Relaxed structures from a DFT study of the fcc Cu(111) / 4 atomic planes of CsCl-type NiAl(110) / fcc Cu(111) junction

They can include metastable forms and reference structures, such as a clean host or a free molecule. Learned potentials proposed many of the starting structures, and made any amorphous part.

The stack (Al32Cu160Ni32), relaxed in r2SCAN under constraints:
224
Lattice="6.7979 0 0 -2.0536 13.2368 0 0 0 40" pbc="T T F"
Cu 5.229 0.29 6.5
Cu 0.852 1.117 6.5
Cu 3.273 1.945 6.5
Cu 5.693 2.772 6.5
Cu 1.316 3.599 6.5
Cu 3.737 4.426 6.5
Cu -0.64 5.254 6.5
Cu 1.781 6.081 6.5
Cu 4.202 6.908 6.5
Cu -0.175 7.736 6.5
Cu 2.246 8.563 6.5
Cu 4.667 9.39 6.5
Cu 0.29 10.218 6.5
Cu 2.71 11.045 6.5
Cu -1.667 11.872 6.5
Cu 0.754 12.699 6.5
Cu 3.792 0.563 8.553
Cu 6.213 1.39 8.553
Cu 1.836 2.218 8.553
Cu 4.256 3.045 8.553
Cu -0.121 3.872 8.553
Cu 2.3 4.699 8.553
Cu 4.721 5.527 8.553
Cu 0.344 6.354 8.553
Cu 2.765 7.181 8.553
Cu 5.186 8.009 8.553
Cu 0.809 8.836 8.553
Cu 3.23 9.663 8.553
Cu -1.147 10.491 8.553
Cu 1.273 11.318 8.553
Cu 3.694 12.145 8.553
Cu -0.683 12.972 8.553
Cu 6.708 0.004 10.611
Cu 2.332 0.822 10.603
Cu 4.764 1.659 10.611
Cu 0.389 2.493 10.602
Cu 2.815 3.304 10.59
Cu 5.255 4.138 10.591
Cu 0.894 4.975 10.586
Cu 3.307 5.796 10.58
Cu 5.726 6.624 10.578
Cu 1.348 7.461 10.584
Cu 3.757 8.277 10.591
Cu -0.625 9.102 10.591
Cu 1.799 9.937 10.602
Cu 4.202 10.76 10.603
Cu -0.183 11.58 10.599
Cu 2.241 12.413 10.615
Cu 3.275 1.912 12.65
Cu 3.806 4.397 12.602
Cu -0.512 5.242 12.602
Cu 1.908 6.114 12.624
Cu 4.317 6.9 12.619
Cu -0.052 7.711 12.627
Cu 4.756 9.373 12.639
Cu 0.373 10.183 12.636
Cu 5.233 0.278 12.688
Cu 0.853 1.128 12.655
Cu 5.723 2.763 12.678
Cu 1.374 3.61 12.66
Cu 2.363 8.567 12.664
Cu 2.768 11.041 12.692
Cu -1.651 11.862 12.667
Cu 0.758 12.654 12.662
Cu 2.436 4.808 14.644
Cu 4.872 5.451 14.565
Cu 3.65 0.498 14.716
Cu 1.771 2.283 14.728
Cu 4.169 2.972 14.708
Cu -0.119 3.842 14.735
Cu 0.518 6.278 14.702
Cu 5.405 7.969 14.667
Cu 0.963 8.775 14.712
Cu 3.421 9.711 14.744
Cu -1.017 10.487 14.657
Cu -0.761 13.028 14.689
Cu 6.125 1.377 14.762
Cu 3.026 7.254 14.756
Cu 1.316 11.228 14.754
Cu 3.686 12.181 14.811
Al 0.018 7.454 16.802
Al 2.318 9.039 16.825
Ni 0.107 9.906 16.85
Al 4.666 10.767 16.814
Al 0.254 12.361 16.804
Ni 0.077 0.011 16.909
Al 4.661 0.834 16.876
Ni 2.399 1.557 16.944
Al 0.123 2.469 16.867
Al 2.344 4.018 16.89
Ni 0.046 4.976 16.919
Al 4.539 5.818 16.882
Ni 2.229 6.488 16.898
Ni 4.544 8.302 16.888
Ni 2.464 11.548 16.928
Ni 4.677 3.347 16.996
Ni 1.2 8.237 18.849
Ni -0.954 11.561 18.843
Al 1.18 0.798 18.925
Ni 5.744 1.649 18.942
Al 3.48 2.449 18.937
Ni 1.217 3.271 18.942
Ni 3.476 4.932 18.929
Al 1.201 5.751 18.928
Ni 5.737 6.628 18.87
Al 3.457 7.412 18.876
Al -1.036 9.092 18.853
Ni 3.513 9.9 18.862
Al 1.272 10.716 18.867
Al 3.612 12.398 18.899
Ni 1.369 13.198 18.89
Al 5.765 4.142 18.953
Al 4.671 5.786 20.945
Al 0.114 7.417 20.912
Ni 4.65 8.269 20.898
Al 2.36 9.048 20.895
Ni 0.106 9.898 20.904
Al 4.66 10.748 20.905
Ni 2.395 11.542 20.907
Al 0.157 12.373 20.921
Al 4.537 0.797 20.954
Ni 2.3 1.619 20.994
Al 0.074 2.464 20.984
Ni 4.632 3.292 20.978
Al 2.377 4.094 20.984
Ni 0.13 4.934 21.003
Ni 2.386 6.563 20.952
Ni 4.725 13.229 20.975
Ni 3.448 9.912 22.834
Ni 5.698 1.662 22.936
Ni 3.61 4.938 22.927
Al 3.574 7.433 22.935
Ni 1.25 8.159 22.911
Ni -1.053 11.599 22.925
Ni 1.268 13.148 22.917
Al 3.492 2.429 23.011
Ni 1.257 3.245 23.001
Al 5.819 4.135 23.029
Al 1.325 5.697 23.032
Ni -0.926 6.655 22.95
Al -1.036 9.138 22.969
Al 1.195 10.678 22.974
Al 3.486 12.392 22.978
Al 1.116 0.801 23.054
Cu 4.478 0.762 25.014
Cu 0.032 1.662 25.14
Cu 4.769 3.212 25.094
Cu 5.158 5.673 25.087
Cu 1.541 9.104 25.109
Cu 3.996 9.858 25.149
Cu -0.407 10.615 25.095
Cu 2.085 11.555 25.081
Cu 0.057 13.077 25.114
Cu 2.366 2.359 25.166
Cu 0.393 4.143 25.153
Cu 2.744 4.859 25.156
Cu 0.866 6.663 25.182
Cu -1.053 8.104 25.153
Cu 4.508 12.359 25.158
Cu 3.294 7.355 25.29
Cu 0.62 0.232 27.184
Cu 3.018 1.015 27.16
Cu 5.395 1.858 27.167
Cu 1.004 2.712 27.213
Cu 3.411 3.5 27.194
Cu 5.807 4.33 27.189
Cu 1.43 5.188 27.219
Cu 3.854 5.962 27.231
Cu -0.54 6.787 27.217
Cu 4.37 8.475 27.232
Cu 0.004 9.28 27.164
Cu 2.46 10.143 27.177
Cu 4.901 10.963 27.199
Cu 0.521 11.76 27.172
Cu 2.942 12.627 27.161
Cu 1.901 7.664 27.251
Cu 5.938 0.476 29.233
Cu 1.563 1.307 29.244
Cu 3.969 2.123 29.239
Cu -0.419 2.951 29.245
Cu 0.988 10.393 29.236
Cu 3.417 11.233 29.236
Cu -0.951 12.063 29.238
Cu 1.466 12.881 29.228
Cu 2.004 3.789 29.253
Cu 4.417 4.602 29.257
Cu 0.029 5.428 29.259
Cu 2.45 6.266 29.268
Cu 4.867 7.087 29.263
Cu 0.485 7.914 29.255
Cu 2.928 8.754 29.256
Cu -1.434 9.578 29.251
Cu 4.485 0.74 31.291
Cu 0.108 1.567 31.291
Cu 2.529 2.394 31.291
Cu 4.95 3.222 31.291
Cu 0.573 4.049 31.291
Cu 2.994 4.876 31.291
Cu 5.414 5.704 31.291
Cu 1.037 6.531 31.291
Cu 3.458 7.358 31.291
Cu -0.919 8.186 31.291
Cu 1.502 9.013 31.291
Cu 3.923 9.84 31.291
Cu -0.454 10.667 31.291
Cu 1.967 11.495 31.291
Cu 4.388 12.322 31.291
Cu 0.011 13.149 31.291
Cu 0.627 0.185 33.344
Cu 3.048 1.013 33.344
Cu 5.469 1.84 33.344
Cu 1.092 2.667 33.344
Cu 3.513 3.495 33.344
Cu 5.934 4.322 33.344
Cu 1.557 5.149 33.344
Cu 3.977 5.977 33.344
Cu -0.4 6.804 33.344
Cu 2.021 7.631 33.344
Cu 4.442 8.458 33.344
Cu 0.065 9.286 33.344
Cu 2.486 10.113 33.344
Cu 4.907 10.94 33.344
Cu 0.53 11.768 33.344
Cu 2.951 12.595 33.344

The stack (Al32Cu160Ni32), relaxed in r2SCAN under constraints:
224
Lattice="6.7979 0 0 -2.0536 13.2368 0 0 0 40" pbc="T T F"
Cu 5.229 0.29 6.5
Cu 0.852 1.117 6.5
Cu 3.273 1.945 6.5
Cu 5.693 2.772 6.5
Cu 1.316 3.599 6.5
Cu 3.737 4.426 6.5
Cu -0.64 5.254 6.5
Cu 1.781 6.081 6.5
Cu 4.202 6.908 6.5
Cu -0.175 7.736 6.5
Cu 2.246 8.563 6.5
Cu 4.667 9.39 6.5
Cu 0.29 10.218 6.5
Cu 2.71 11.045 6.5
Cu -1.667 11.872 6.5
Cu 0.754 12.699 6.5
Cu 3.792 0.563 8.553
Cu 6.213 1.39 8.553
Cu 1.836 2.218 8.553
Cu 4.256 3.045 8.553
Cu -0.121 3.872 8.553
Cu 2.3 4.699 8.553
Cu 4.721 5.527 8.553
Cu 0.344 6.354 8.553
Cu 2.765 7.181 8.553
Cu 5.186 8.009 8.553
Cu 0.809 8.836 8.553
Cu 3.23 9.663 8.553
Cu -1.147 10.491 8.553
Cu 1.273 11.318 8.553
Cu 3.694 12.145 8.553
Cu -0.683 12.972 8.553
Cu 6.735 0.012 10.599
Cu 2.346 0.822 10.603
Cu 4.769 1.657 10.606
Cu 0.386 2.488 10.612
Cu 2.793 3.303 10.602
Cu 5.218 4.13 10.604
Cu 0.848 4.967 10.613
Cu 3.267 5.788 10.599
Cu 5.698 6.614 10.593
Cu 1.334 7.456 10.598
Cu 3.755 8.28 10.584
Cu -0.612 9.099 10.581
Cu 1.826 9.938 10.584
Cu 4.24 10.771 10.581
Cu -0.147 11.586 10.585
Cu 2.269 12.421 10.593
Cu 3.325 1.905 12.647
Cu 4.224 6.903 12.62
Cu -0.131 7.704 12.632
Cu 4.764 9.401 12.607
Cu 0.422 10.189 12.593
Cu 2.851 11.059 12.628
Cu -1.55 11.895 12.639
Cu 5.329 0.275 12.672
Cu 0.926 1.118 12.676
Cu 5.738 2.744 12.678
Cu 1.328 3.598 12.695
Cu 3.727 4.388 12.651
Cu -0.643 5.21 12.656
Cu 1.799 6.087 12.666
Cu 2.332 8.573 12.66
Cu 0.859 12.663 12.652
Cu 4.583 5.528 14.648
Cu 5.17 8.032 14.645
Cu -0.913 10.535 14.587
Cu 3.931 0.493 14.705
Cu 1.943 2.269 14.722
Cu 4.279 2.988 14.698
Cu 2.228 4.769 14.75
Cu 0.201 6.263 14.709
Cu 2.743 7.221 14.724
Cu 0.823 8.724 14.688
Cu 3.41 9.732 14.692
Cu 1.484 11.193 14.673
Cu -0.467 13.028 14.738
Cu 6.318 1.378 14.774
Cu -0.173 3.821 14.821
Cu 3.929 12.152 14.785
Al 5.226 0.368 16.848
Al 3.133 3.69 16.812
Al 5.501 5.316 16.845
Al 0.977 7.067 16.835
Al 3.172 8.622 16.843
Al 0.836 12.042 16.829
Ni 2.993 1.252 16.887
Al 0.766 2.058 16.863
Ni 5.355 2.826 16.922
Ni 0.934 4.585 16.914
Ni 3.235 6.139 16.888
Ni 0.872 9.59 16.914
Al -1.452 10.291 16.882
Ni 3.079 11.106 16.897
Ni -1.427 12.787 16.947
Ni 5.484 7.791 16.971
Al 1.853 0.401 18.9
Ni 6.412 1.212 18.911
Al 4.18 2.037 18.901
Ni 1.96 2.882 18.881
Al -0.273 3.706 18.889
Ni 4.28 4.514 18.877
Al 2.038 5.364 18.899
Ni -0.213 6.196 18.881
Al 4.303 6.989 18.911
Ni 2.041 7.842 18.887
Al -0.23 8.682 18.905
Ni 4.272 9.465 18.913
Al 2.011 10.322 18.915
Ni -0.257 11.159 18.889
Al 4.275 11.955 18.917
Ni 2.035 12.8 18.893
Al 5.26 0.385 20.947
Al 0.808 2.057 20.936
Ni 5.373 2.882 20.927
Al 3.128 3.686 20.94
Ni 0.89 4.534 20.937
Al 5.441 5.373 20.929
Al 0.897 7.013 20.925
Ni 5.426 7.862 20.944
Al 3.129 8.641 20.942
Al -1.398 10.336 20.946
Al 0.885 11.969 20.94
Ni 3.029 1.207 20.962
Ni 3.163 6.159 20.956
Ni 0.865 9.495 20.957
Ni 3.128 11.129 20.959
Ni -1.351 12.813 20.963
Ni 6.446 1.268 22.908
Ni 4.352 4.512 22.893
Ni -0.169 6.255 22.943
Ni 2.006 7.754 22.942
Ni 4.195 9.499 22.889
Ni 2.012 12.752 22.924
Al 1.857 0.403 23.038
Al 4.235 2.023 22.982
Ni 1.998 2.84 22.954
Al -0.229 3.735 22.989
Al 2.071 5.285 23.011
Al 4.33 7.003 22.952
Al -0.284 8.737 23
Al 1.942 10.281 23.008
Ni -0.309 11.203 22.953
Al 4.23 11.997 22.992
Cu 5.225 0.387 25.007
Cu 0.778 1.286 25.124
Cu 3.114 1.994 25.146
Cu 5.514 2.836 25.067
Cu 1.146 3.762 25.123
Cu 3.5 4.499 25.138
Cu 5.904 5.293 25.074
Cu 2.286 8.729 25.128
Cu 0.342 10.239 25.118
Cu 2.832 11.179 25.097
Cu 0.801 12.707 25.115
Cu 1.618 6.28 25.167
Cu -0.302 7.723 25.176
Cu 4.752 9.489 25.186
Cu -1.543 11.984 25.168
Cu 4.044 7 25.302
Cu 3.763 0.648 27.154
Cu 6.142 1.488 27.157
Cu 1.752 2.338 27.2
Cu 4.16 3.128 27.179
Cu -0.24 3.953 27.171
Cu 2.179 4.809 27.205
Cu 4.604 5.588 27.226
Cu 0.211 6.406 27.217
Cu 5.118 8.1 27.25
Cu 0.749 8.906 27.18
Cu 3.203 9.77 27.191
Cu -1.151 10.596 27.216
Cu 1.266 11.392 27.179
Cu 3.686 12.259 27.166
Cu -0.689 13.1 27.186
Cu 2.642 7.285 27.255
Cu 6.681 0.108 29.234
Cu 2.307 0.939 29.242
Cu 4.714 1.753 29.234
Cu 0.326 2.58 29.239
Cu 2.751 3.416 29.246
Cu 5.164 4.228 29.25
Cu 1.73 10.023 29.242
Cu 4.158 10.864 29.242
Cu -0.208 11.696 29.244
Cu 2.209 12.513 29.23
Cu 0.776 5.053 29.255
Cu 3.195 5.89 29.266
Cu 5.613 6.71 29.266
Cu 1.227 7.54 29.259
Cu 3.668 8.38 29.26
Cu -0.692 9.207 29.259
Cu 5.226 0.369 31.292
Cu 0.849 1.196 31.292
Cu 3.27 2.023 31.292
Cu 5.691 2.851 31.292
Cu 1.314 3.678 31.292
Cu 3.735 4.505 31.292
Cu -0.642 5.332 31.292
Cu 1.779 6.16 31.292
Cu 4.199 6.987 31.292
Cu -0.178 7.814 31.292
Cu 2.243 8.642 31.292
Cu 4.664 9.469 31.292
Cu 0.287 10.296 31.292
Cu 2.708 11.124 31.292
Cu -1.669 11.951 31.292
Cu 0.752 12.778 31.292
Cu 3.789 0.642 33.344
Cu 6.21 1.469 33.344
Cu 1.833 2.296 33.344
Cu 4.254 3.123 33.344
Cu -0.123 3.951 33.344
Cu 2.298 4.778 33.344
Cu 4.719 5.605 33.344
Cu 0.342 6.433 33.344
Cu 2.763 7.26 33.344
Cu 5.183 8.087 33.344
Cu 0.806 8.915 33.344
Cu 3.227 9.742 33.344
Cu -1.15 10.569 33.344
Cu 1.271 11.396 33.344
Cu 3.692 12.224 33.344
Cu -0.685 13.051 33.344

The stack (Al32Cu160Ni32), relaxed in r2SCAN under constraints:
224
Lattice="6.7979 0 0 -2.0536 13.2368 0 0 0 40" pbc="T T F"
Cu 5.229 0.29 6.5
Cu 0.852 1.117 6.5
Cu 3.273 1.945 6.5
Cu 5.693 2.772 6.5
Cu 1.316 3.599 6.5
Cu 3.737 4.426 6.5
Cu -0.64 5.254 6.5
Cu 1.781 6.081 6.5
Cu 4.202 6.908 6.5
Cu -0.175 7.736 6.5
Cu 2.246 8.563 6.5
Cu 4.667 9.39 6.5
Cu 0.29 10.218 6.5
Cu 2.71 11.045 6.5
Cu -1.667 11.872 6.5
Cu 0.754 12.699 6.5
Cu 3.792 0.563 8.553
Cu 6.213 1.39 8.553
Cu 1.836 2.218 8.553
Cu 4.256 3.045 8.553
Cu -0.121 3.872 8.553
Cu 2.3 4.699 8.553
Cu 4.721 5.527 8.553
Cu 0.344 6.354 8.553
Cu 2.765 7.181 8.553
Cu 5.186 8.009 8.553
Cu 0.809 8.836 8.553
Cu 3.23 9.663 8.553
Cu -1.147 10.491 8.553
Cu 1.273 11.318 8.553
Cu 3.694 12.145 8.553
Cu -0.683 12.972 8.553
Cu 6.758 0.011 10.591
Cu 2.364 0.825 10.594
Cu 4.778 1.656 10.591
Cu 0.398 2.486 10.602
Cu 2.803 3.302 10.599
Cu 5.225 4.132 10.6
Cu 0.848 4.97 10.611
Cu 3.257 5.792 10.597
Cu 5.685 6.612 10.594
Cu 1.324 7.452 10.608
Cu 3.748 8.283 10.597
Cu -0.623 9.102 10.589
Cu 1.808 9.939 10.593
Cu 4.229 10.772 10.588
Cu -0.148 11.58 10.59
Cu 2.28 12.415 10.589
Cu 5.367 0.275 12.626
Cu 3.349 1.908 12.65
Cu 3.753 4.405 12.632
Cu 4.195 6.895 12.638
Cu -0.168 7.691 12.628
Cu 4.737 9.418 12.626
Cu 0.375 10.193 12.636
Cu -1.543 11.887 12.647
Cu 0.881 12.666 12.624
Cu 0.962 1.124 12.668
Cu 5.764 2.734 12.652
Cu 1.361 3.593 12.673
Cu -0.627 5.218 12.661
Cu 1.782 6.082 12.693
Cu 2.301 8.568 12.654
Cu 2.824 11.045 12.655
Cu 5.103 8.052 14.624
Cu 4.026 0.473 14.652
Cu 4.319 3.025 14.655
Cu -0.126 3.821 14.735
Cu 2.318 4.741 14.728
Cu 4.662 5.531 14.672
Cu 0.74 8.712 14.652
Cu 3.289 9.655 14.724
Cu -1.01 10.553 14.701
Cu 1.419 11.212 14.704
Cu 3.899 12.148 14.733
Cu -0.402 13.047 14.691
Cu 6.386 1.339 14.766
Cu 1.981 2.289 14.762
Cu 0.223 6.272 14.786
Cu 2.691 7.222 14.759
Al 3.117 1.073 16.802
Al 5.496 2.669 16.792
Ni 3.255 3.539 16.843
Al 1.046 4.364 16.831
Al 3.378 5.99 16.813
Ni 5.367 0.195 16.888
Ni 0.886 1.824 16.909
Ni 5.628 5.126 16.874
Ni 1.19 6.918 16.915
Al -1.087 7.6 16.873
Ni 3.428 8.466 16.923
Al 1.143 9.392 16.904
Al 3.333 10.962 16.869
Al -1.255 12.555 16.873
Ni -1.187 10.056 17.02
Ni 1.035 11.871 16.966
Ni 4.339 1.87 18.816
Ni -0.14 3.509 18.842
Al 4.419 4.335 18.842
Ni 2.037 0.216 18.892
Al 6.579 1.015 18.894
Al 2.102 2.696 18.854
Ni 2.186 5.18 18.857
Al -0.061 5.998 18.873
Ni 4.478 6.8 18.871
Al 2.231 7.674 18.935
Ni -0.035 8.481 18.94
Ni 4.492 11.771 18.95
Al 2.25 12.631 18.923
Al 4.481 9.284 18.97
Ni 2.24 10.157 18.958
Al -0.032 10.967 18.952
Al 3.26 1.055 20.907
Ni 0.992 1.858 20.907
Al 5.51 2.663 20.876
Ni 3.268 3.537 20.883
Al 0.993 4.344 20.892
Ni 5.521 5.152 20.892
Al 3.277 6.012 20.918
Ni 1.009 6.833 20.947
Al 5.553 7.634 20.95
Ni 5.506 0.18 20.977
Ni 3.313 8.487 21.025
Al 1.075 9.316 20.988
Ni -1.167 10.129 21.004
Al 3.392 10.955 21.002
Ni 1.16 11.8 20.988
Al -1.088 12.616 20.972
Ni -0.154 3.429 22.833
Ni 2.218 0.299 22.924
Ni 4.458 1.849 22.92
Al 2.177 2.77 22.939
Ni 2.062 5.248 22.867
Ni -0.14 8.443 22.932
Al -0.061 0.976 22.984
Al 4.365 4.343 22.968
Al -0.227 5.934 22.968
Ni 4.338 6.815 22.955
Al 2.086 7.689 23.032
Ni 2.228 10.158 22.994
Al 0.022 10.983 23.017
Ni 4.6 11.741 22.979
Al 2.35 12.611 23.04
Al 4.466 9.287 23.051
Cu 3.712 0.63 25.101
Cu 4.276 3.057 25.117
Cu 0.016 3.985 25.139
Cu 2.447 4.65 25.139
Cu 4.907 5.548 25.1
Cu 0.629 6.456 25.141
Cu 5.373 7.979 25.067
Cu 0.967 8.934 25.075
Cu -1.149 10.458 25.113
Cu 1.299 11.38 25.122
Cu -0.794 12.915 25.066
Cu 6.125 1.499 25.221
Cu 1.746 2.13 25.195
Cu 3.012 7.15 25.184
Cu 3.303 9.687 25.191
Cu 3.649 12.197 25.176
Cu 6.753 0.045 27.2
Cu 2.356 0.822 27.203
Cu 4.762 1.68 27.229
Cu 0.42 2.529 27.232
Cu 2.857 3.312 27.196
Cu 5.302 4.157 27.17
Cu 0.961 5.013 27.198
Cu 3.393 5.796 27.204
Cu -0.975 6.641 27.169
Cu 1.46 7.512 27.194
Cu 3.88 8.308 27.194
Cu -0.529 9.125 27.153
Cu 1.865 9.984 27.2
Cu 4.279 10.801 27.21
Cu -0.129 11.606 27.171
Cu 2.276 12.459 27.203
Cu 3.862 4.43 29.248
Cu -0.512 5.262 29.239
Cu 1.92 6.1 29.246
Cu 4.348 6.92 29.24
Cu -0.033 7.749 29.232
Cu 2.395 8.585 29.247
Cu 4.814 9.408 29.245
Cu 0.42 10.229 29.238
Cu -1.538 11.894 29.247
Cu 5.341 0.302 29.258
Cu 0.958 1.133 29.257
Cu 3.369 1.949 29.257
Cu 5.797 2.784 29.253
Cu 1.436 3.619 29.253
Cu 2.841 11.064 29.25
Cu 0.869 12.706 29.251
Cu 3.918 0.57 31.291
Cu 6.338 1.397 31.291
Cu 1.961 2.224 31.291
Cu 4.382 3.052 31.291
Cu 0.005 3.879 31.291
Cu 2.426 4.706 31.291
Cu 4.847 5.534 31.291
Cu 0.47 6.361 31.291
Cu 2.891 7.188 31.291
Cu 5.312 8.015 31.291
Cu 0.935 8.843 31.291
Cu 3.355 9.67 31.291
Cu -1.022 10.497 31.291
Cu 1.399 11.325 31.291
Cu 3.82 12.152 31.291
Cu -0.557 12.979 31.291
Cu 0.06 0.015 33.343
Cu 2.481 0.843 33.343
Cu 4.901 1.67 33.343
Cu 0.524 2.497 33.343
Cu 2.945 3.325 33.343
Cu 5.366 4.152 33.343
Cu 0.989 4.979 33.343
Cu 3.41 5.806 33.343
Cu -0.967 6.634 33.343
Cu 1.454 7.461 33.343
Cu 3.875 8.288 33.343
Cu -0.502 9.116 33.343
Cu 1.919 9.943 33.343
Cu 4.339 10.77 33.343
Cu -0.038 11.598 33.343
Cu 2.383 12.425 33.343

The stack (Al32Cu159Ni32), relaxed in r2SCAN under constraints:
223
Lattice="6.7979 0 0 -2.0536 13.2368 0 0 0 40" pbc="T T F"
Cu 5.229 0.29 6.5
Cu 0.852 1.117 6.5
Cu 3.273 1.945 6.5
Cu 5.693 2.772 6.5
Cu 1.316 3.599 6.5
Cu 3.737 4.426 6.5
Cu -0.64 5.254 6.5
Cu 1.781 6.081 6.5
Cu 4.202 6.908 6.5
Cu -0.175 7.736 6.5
Cu 2.246 8.563 6.5
Cu 4.667 9.39 6.5
Cu 0.29 10.218 6.5
Cu 2.71 11.045 6.5
Cu -1.667 11.872 6.5
Cu 0.754 12.699 6.5
Cu 3.792 0.563 8.553
Cu 6.213 1.39 8.553
Cu 1.836 2.218 8.553
Cu 4.256 3.045 8.553
Cu -0.121 3.872 8.553
Cu 2.3 4.699 8.553
Cu 4.721 5.527 8.553
Cu 0.344 6.354 8.553
Cu 2.765 7.181 8.553
Cu 5.186 8.009 8.553
Cu 0.809 8.836 8.553
Cu 3.23 9.663 8.553
Cu -1.147 10.491 8.553
Cu 1.273 11.318 8.553
Cu 3.694 12.145 8.553
Cu -0.683 12.972 8.553
Cu 2.332 0.83 10.609
Cu 4.749 1.648 10.601
Cu 0.377 2.479 10.605
Cu 2.805 3.323 10.606
Cu 5.22 4.14 10.603
Cu 0.859 4.962 10.602
Cu 3.293 5.806 10.6
Cu 5.725 6.621 10.595
Cu 1.346 7.444 10.583
Cu 3.778 8.286 10.573
Cu -0.605 9.1 10.586
Cu 1.809 9.925 10.579
Cu 4.234 10.758 10.591
Cu -0.16 11.582 10.598
Cu 2.244 12.404 10.593
Cu 4.664 13.234 10.606
Cu 5.67 2.751 12.64
Cu 1.824 6.06 12.642
Cu 4.323 6.936 12.627
Cu -0.047 7.712 12.641
Cu 2.38 8.521 12.601
Cu 4.816 9.379 12.643
Cu 0.416 10.194 12.631
Cu 2.827 10.995 12.614
Cu 5.244 0.237 12.651
Cu 0.858 1.087 12.675
Cu 3.266 1.957 12.653
Cu 1.312 3.575 12.665
Cu 3.746 4.464 12.69
Cu -0.58 5.248 12.654
Cu -1.571 11.851 12.664
Cu 0.797 12.69 12.666
Cu 2.87 7.034 14.639
Cu 1.076 8.801 14.639
Cu 1.479 11.344 14.644
Cu 3.759 0.653 14.697
Cu 6.1 1.327 14.679
Cu 1.714 2.194 14.748
Cu 4.141 3.142 14.716
Cu -0.284 3.82 14.687
Cu 2.076 4.674 14.746
Cu 4.829 5.65 14.664
Cu 5.486 8.048 14.724
Cu 3.431 9.552 14.674
Cu -0.904 10.511 14.723
Cu 3.816 12.023 14.7
Cu -0.636 12.972 14.808
Al 0.382 6.377 16.338
Al 0.392 1.416 16.832
Al 2.7 3.103 16.826
Al 4.963 4.641 16.81
Al 2.602 8.101 16.759
Al 4.867 9.657 16.785
Ni 2.643 10.556 16.818
Al 0.39 11.362 16.802
Al 2.767 12.995 16.757
Ni 2.6 0.635 16.899
Ni 4.933 2.191 16.859
Ni 0.493 3.935 16.918
Ni 2.683 5.623 16.87
Ni 4.875 7.118 16.855
Ni 0.28 8.846 16.861
Ni -1.817 12.134 16.896
Ni 1.481 7.199 18.728
Ni 5.971 0.577 18.844
Ni -0.701 5.561 18.774
Al -0.77 8.009 18.825
Ni 3.763 8.846 18.811
Al 1.512 9.684 18.806
Ni -0.738 10.496 18.829
Al 3.819 11.33 18.848
Ni 1.592 12.17 18.819
Al 3.746 1.416 18.873
Ni 1.513 2.258 18.874
Al 6.063 3.069 18.855
Ni 3.814 3.901 18.872
Al 1.558 4.749 18.87
Al 3.791 6.371 18.871
Al -0.643 12.997 18.862
Al 0.423 6.384 20.837
Al 2.636 7.994 20.826
Ni 2.557 0.578 20.918
Al 0.335 1.42 20.894
Ni 4.906 2.25 20.899
Al 2.661 3.053 20.918
Ni 0.427 3.899 20.909
Al 4.98 4.738 20.887
Ni 2.7 5.516 20.927
Ni 4.94 7.215 20.889
Ni 0.381 8.862 20.855
Al 4.913 9.689 20.869
Ni 2.643 10.481 20.859
Al 0.411 11.336 20.866
Ni -1.828 12.172 20.899
Al 2.732 12.981 20.883
Ni 5.949 0.609 22.844
Ni 3.721 8.812 22.794
Al 3.745 1.374 22.944
Ni 1.508 2.219 22.921
Al 6.095 3.102 22.942
Ni 3.877 3.848 22.876
Ni -0.609 5.64 22.876
Al 3.884 6.334 22.912
Ni 1.567 7.142 22.855
Al -0.735 8.115 22.917
Al 1.473 9.655 22.923
Ni -0.798 10.581 22.867
Al 3.734 11.323 22.913
Ni 1.521 12.118 22.866
Al 1.604 4.669 22.975
Al -0.697 13.013 22.976
Cu 0.278 0.804 25.041
Cu 4.986 2.334 25.015
Cu 5.364 4.791 25.005
Cu 2.277 10.674 25.026
Cu 2.658 13.108 24.951
Cu 2.613 1.522 25.107
Cu 0.633 3.267 25.066
Cu 2.982 4.036 25.103
Cu 1.065 5.773 25.083
Cu -0.868 7.222 25.127
Cu 1.712 8.212 25.051
Cu 4.204 9.038 25.101
Cu -0.194 9.743 25.056
Cu 4.738 11.52 25.087
Cu 0.294 12.226 25.077
Cu 3.491 6.551 25.232
Cu 3.241 0.162 27.104
Cu 5.621 0.993 27.085
Cu 1.225 1.849 27.14
Cu 3.636 2.647 27.13
Cu 6.028 3.464 27.108
Cu 1.645 4.321 27.149
Cu 0.207 8.416 27.119
Cu 2.659 9.272 27.114
Cu 5.109 10.113 27.143
Cu 0.732 10.899 27.122
Cu 3.154 11.759 27.096
Cu -1.218 12.613 27.122
Cu 4.072 5.117 27.159
Cu -0.323 5.916 27.154
Cu 2.095 6.791 27.188
Cu 4.574 7.622 27.185
Cu 1.775 0.449 29.18
Cu 4.186 1.265 29.174
Cu -0.207 2.09 29.175
Cu 2.218 2.926 29.186
Cu 4.633 3.745 29.187
Cu 0.242 4.564 29.193
Cu 2.662 5.402 29.202
Cu 5.079 6.226 29.202
Cu 0.692 7.051 29.197
Cu 3.131 7.889 29.194
Cu -1.228 8.721 29.194
Cu 1.196 9.533 29.179
Cu 3.621 10.37 29.174
Cu -0.744 11.205 29.18
Cu 1.677 12.022 29.168
Cu 4.093 12.853 29.166
Cu 0.316 0.706 31.228
Cu 2.736 1.533 31.228
Cu 5.157 2.36 31.228
Cu 0.78 3.188 31.228
Cu 3.201 4.015 31.228
Cu 5.622 4.842 31.228
Cu 1.245 5.669 31.228
Cu 3.666 6.497 31.228
Cu -0.711 7.324 31.228
Cu 1.71 8.151 31.228
Cu 4.131 8.979 31.228
Cu -0.246 9.806 31.228
Cu 2.174 10.633 31.228
Cu 4.595 11.461 31.228
Cu 0.218 12.288 31.228
Cu 2.639 13.115 31.228
Cu 3.256 0.151 33.281
Cu 5.677 0.979 33.281
Cu 1.299 1.806 33.281
Cu 3.72 2.633 33.281
Cu 6.141 3.46 33.281
Cu 1.764 4.288 33.281
Cu 4.185 5.115 33.281
Cu -0.192 5.942 33.281
Cu 2.229 6.77 33.281
Cu 4.65 7.597 33.281
Cu 0.273 8.424 33.281
Cu 2.694 9.252 33.281
Cu 5.114 10.079 33.281
Cu 0.737 10.906 33.281
Cu 3.158 11.733 33.281
Cu -1.219 12.561 33.281
